Relaxed structures from a DFT study of OH adsorbed on Mo(110) precovered with 7.1 F per nm²

They can include metastable forms and reference structures, such as a clean host or a free molecule. Learned potentials proposed many of the starting structures, and made any amorphous part.

A slab (F8HMo64O), relaxed in rev-vdW-DF2 with the first 32 atoms held:
74
Lattice="10.9074 0 0 -3.6358 10.2836 0 0 0 22.5" pbc="T T F"
Mo 0 0 6
Mo 2.727 0 6
Mo 5.454 0 6
Mo 8.181 0 6
Mo -0.909 2.571 6
Mo 1.818 2.571 6
Mo 4.545 2.571 6
Mo 7.272 2.571 6
Mo -1.818 5.142 6
Mo 0.909 5.142 6
Mo 3.636 5.142 6
Mo 6.363 5.142 6
Mo -2.727 7.713 6
Mo 0 7.713 6
Mo 2.727 7.713 6
Mo 5.454 7.713 6
Mo 0.909 1.285 8.226
Mo 3.636 1.285 8.226
Mo 6.363 1.285 8.226
Mo 9.089 1.285 8.226
Mo 0 3.856 8.226
Mo 2.727 3.856 8.226
Mo 5.454 3.856 8.226
Mo 8.181 3.856 8.226
Mo -0.909 6.427 8.226
Mo 1.818 6.427 8.226
Mo 4.545 6.427 8.226
Mo 7.272 6.427 8.226
Mo -1.818 8.998 8.226
Mo 0.909 8.998 8.226
Mo 3.636 8.998 8.226
Mo 6.363 8.998 8.226
Mo 2.731 7.707 10.45
Mo 2.75 0.001 10.46
Mo 5.448 0.007 10.468
Mo 1.811 2.572 10.475
Mo 4.556 2.571 10.464
Mo 7.276 2.57 10.469
Mo 9.999 2.562 10.465
Mo -1.819 5.143 10.463
Mo 0.922 5.132 10.454
Mo 3.631 5.134 10.454
Mo 6.385 5.133 10.459
Mo -2.727 7.729 10.503
Mo 0.003 7.723 10.477
Mo 5.462 7.708 10.462
Mo -3.618 10.275 10.488
Mo 4.571 10.266 10.46
Mo 8.957 1.282 12.616
Mo 3.595 1.425 12.642
Mo -0.1 3.785 12.624
Mo 5.413 4.017 12.637
Mo -0.794 6.245 12.602
Mo 4.706 6.434 12.598
Mo 7.313 6.478 12.613
Mo 3.514 9.03 12.605
Mo 6.413 1.115 12.665
Mo 1.094 1.246 12.663
Mo 8.241 3.708 12.694
Mo 2.918 3.876 12.67
Mo 1.721 6.412 12.652
Mo 0.96 8.817 12.661
Mo 6.415 8.991 12.715
Mo -1.811 9.121 12.72
O 4.789 8.108 14.02
F 8.585 5.666 14.096
F 9.858 0.279 14.212
F 4.971 1.221 14.221
F 0.592 2.637 14.221
F 6.723 3.599 14.211
F 7.691 8.152 14.198
F 2.345 5.175 14.254
F -0.381 8.96 14.279
H 4.784 8.191 14.993

A slab (F8HMo64O), relaxed in rev-vdW-DF2 with the first 32 atoms held:
74
Lattice="10.9074 0 0 -3.6358 10.2836 0 0 0 22.5" pbc="T T F"
Mo 0 0 6
Mo 2.727 0 6
Mo 5.454 0 6
Mo 8.181 0 6
Mo -0.909 2.571 6
Mo 1.818 2.571 6
Mo 4.545 2.571 6
Mo 7.272 2.571 6
Mo -1.818 5.142 6
Mo 0.909 5.142 6
Mo 3.636 5.142 6
Mo 6.363 5.142 6
Mo -2.727 7.713 6
Mo 0 7.713 6
Mo 2.727 7.713 6
Mo 5.454 7.713 6
Mo 0.909 1.285 8.226
Mo 3.636 1.285 8.226
Mo 6.363 1.285 8.226
Mo 9.089 1.285 8.226
Mo 0 3.856 8.226
Mo 2.727 3.856 8.226
Mo 5.454 3.856 8.226
Mo 8.181 3.856 8.226
Mo -0.909 6.427 8.226
Mo 1.818 6.427 8.226
Mo 4.545 6.427 8.226
Mo 7.272 6.427 8.226
Mo -1.818 8.998 8.226
Mo 0.909 8.998 8.226
Mo 3.636 8.998 8.226
Mo 6.363 8.998 8.226
Mo 0.002 0.003 10.457
Mo 2.731 0.013 10.473
Mo -0.889 2.563 10.451
Mo 1.827 2.573 10.463
Mo 4.562 2.561 10.467
Mo 7.264 2.57 10.475
Mo 0.916 5.133 10.459
Mo 3.636 5.137 10.468
Mo 6.368 5.142 10.463
Mo 9.086 5.146 10.466
Mo -2.713 7.705 10.453
Mo -0.006 7.718 10.47
Mo 2.733 7.693 10.454
Mo 5.441 7.713 10.468
Mo 1.828 10.278 10.498
Mo 4.542 10.28 10.487
Mo 6.342 1.183 12.64
Mo 3.603 1.429 12.64
Mo 8.236 3.698 12.643
Mo -0.146 3.849 12.626
Mo 1.676 6.407 12.639
Mo 4.717 6.446 12.645
Mo 6.579 8.979 12.586
Mo -1.757 9.114 12.626
Mo 1.029 1.266 12.699
Mo 8.976 1.321 12.652
Mo 2.911 3.853 12.655
Mo 5.429 4.01 12.653
Mo -0.86 6.254 12.661
Mo 7.251 6.583 12.656
Mo 1.001 8.814 12.659
Mo 3.501 8.94 12.724
O 10.312 0.382 14.001
F 7.609 0.319 14.163
F 4.93 1.189 14.243
F 0.73 2.807 14.208
F 6.826 3.805 14.229
F 2.366 5.201 14.214
F 8.636 6.382 14.237
F -0.424 8.942 14.238
F 4.149 7.669 14.277
H 10.248 0.453 14.974

A slab (F8HMo64O), relaxed in rev-vdW-DF2 with the first 32 atoms held:
74
Lattice="10.9074 0 0 -3.6358 10.2836 0 0 0 22.5" pbc="T T F"
Mo 0 0 6
Mo 2.727 0 6
Mo 5.454 0 6
Mo 8.181 0 6
Mo -0.909 2.571 6
Mo 1.818 2.571 6
Mo 4.545 2.571 6
Mo 7.272 2.571 6
Mo -1.818 5.142 6
Mo 0.909 5.142 6
Mo 3.636 5.142 6
Mo 6.363 5.142 6
Mo -2.727 7.713 6
Mo 0 7.713 6
Mo 2.727 7.713 6
Mo 5.454 7.713 6
Mo 0.909 1.285 8.226
Mo 3.636 1.285 8.226
Mo 6.363 1.285 8.226
Mo 9.089 1.285 8.226
Mo 0 3.856 8.226
Mo 2.727 3.856 8.226
Mo 5.454 3.856 8.226
Mo 8.181 3.856 8.226
Mo -0.909 6.427 8.226
Mo 1.818 6.427 8.226
Mo 4.545 6.427 8.226
Mo 7.272 6.427 8.226
Mo -1.818 8.998 8.226
Mo 0.909 8.998 8.226
Mo 3.636 8.998 8.226
Mo 6.363 8.998 8.226
Mo 0.878 5.124 10.435
Mo 0.004 0.001 10.465
Mo 2.726 0.002 10.467
Mo 5.457 0 10.457
Mo 8.175 0.007 10.452
Mo 1.82 2.56 10.467
Mo 4.544 2.573 10.459
Mo 7.274 2.573 10.458
Mo 9.982 2.563 10.461
Mo 9.086 5.142 10.458
Mo 3.619 5.153 10.512
Mo 6.341 5.163 10.471
Mo -2.725 7.718 10.462
Mo 0.024 7.688 10.484
Mo 2.73 7.691 10.497
Mo 5.457 7.703 10.468
Mo 9.145 1.131 12.645
Mo 0.024 3.714 12.626
Mo 2.535 3.825 12.635
Mo 5.614 3.877 12.624
Mo 8.145 4.027 12.638
Mo 7.419 6.452 12.631
Mo -0.949 6.584 12.647
Mo 3.69 8.948 12.566
Mo -1.657 9.018 12.634
Mo 6.199 8.982 12.639
Mo 0.882 9.167 12.639
Mo 0.733 1.264 12.662
Mo 3.824 1.301 12.652
Mo 6.332 1.464 12.656
Mo 1.812 6.216 12.777
Mo 4.425 6.404 12.757
F 7.747 1.347 14.222
F 3.144 2.537 14.208
F 9.537 3.868 14.213
F 6.734 7.672 14.218
F 2.322 9.1 14.226
F -2.282 10.272 14.222
F 5.067 5.003 14.258
F 0.315 6.373 14.286
O 3.071 6.594 14.364
H 2.857 7.417 14.854

A slab (F8HMo64O), relaxed in rev-vdW-DF2 with the first 32 atoms held:
74
Lattice="10.9074 0 0 -3.6358 10.2836 0 0 0 22.5" pbc="T T F"
Mo 0 0 6
Mo 2.727 0 6
Mo 5.454 0 6
Mo 8.181 0 6
Mo -0.909 2.571 6
Mo 1.818 2.571 6
Mo 4.545 2.571 6
Mo 7.272 2.571 6
Mo -1.818 5.142 6
Mo 0.909 5.142 6
Mo 3.636 5.142 6
Mo 6.363 5.142 6
Mo -2.727 7.713 6
Mo 0 7.713 6
Mo 2.727 7.713 6
Mo 5.454 7.713 6
Mo 0.909 1.285 8.226
Mo 3.636 1.285 8.226
Mo 6.363 1.285 8.226
Mo 9.089 1.285 8.226
Mo 0 3.856 8.226
Mo 2.727 3.856 8.226
Mo 5.454 3.856 8.226
Mo 8.181 3.856 8.226
Mo -0.909 6.427 8.226
Mo 1.818 6.427 8.226
Mo 4.545 6.427 8.226
Mo 7.272 6.427 8.226
Mo -1.818 8.998 8.226
Mo 0.909 8.998 8.226
Mo 3.636 8.998 8.226
Mo 6.363 8.998 8.226
Mo 1.839 2.569 10.442
Mo 5.459 7.687 10.444
Mo 2.726 0.007 10.464
Mo 5.459 0.005 10.464
Mo 10.902 0.002 10.493
Mo 4.547 2.57 10.472
Mo 7.283 2.563 10.461
Mo 9.998 2.569 10.477
Mo -1.813 5.143 10.463
Mo 0.905 5.148 10.468
Mo 3.644 5.13 10.458
Mo 6.364 5.136 10.467
Mo 0.013 7.707 10.453
Mo 2.722 7.713 10.469
Mo 8.163 7.719 10.477
Mo 4.555 10.273 10.501
Mo 9.042 1.204 12.634
Mo 6.316 1.433 12.643
Mo 0.061 3.681 12.647
Mo 2.575 3.841 12.627
Mo 8.158 4.004 12.65
Mo 4.411 6.411 12.636
Mo 7.434 6.449 12.648
Mo -1.599 8.974 12.593
Mo 0.952 9.127 12.628
Mo 0.78 1.3 12.684
Mo 3.773 1.278 12.68
Mo 5.653 3.865 12.664
Mo 1.866 6.255 12.656
Mo -0.931 6.579 12.651
Mo 3.728 8.812 12.652
Mo 6.232 8.929 12.741
F 2.052 0.337 14.097
O 10.322 0.308 14.066
F 3.407 2.756 14.204
F 9.557 3.798 14.235
F 5.074 5.192 14.219
F 0.453 6.364 14.23
F 2.3 8.946 14.227
F 7.639 1.187 14.256
F 6.886 7.66 14.3
H 10.249 0.374 15.038
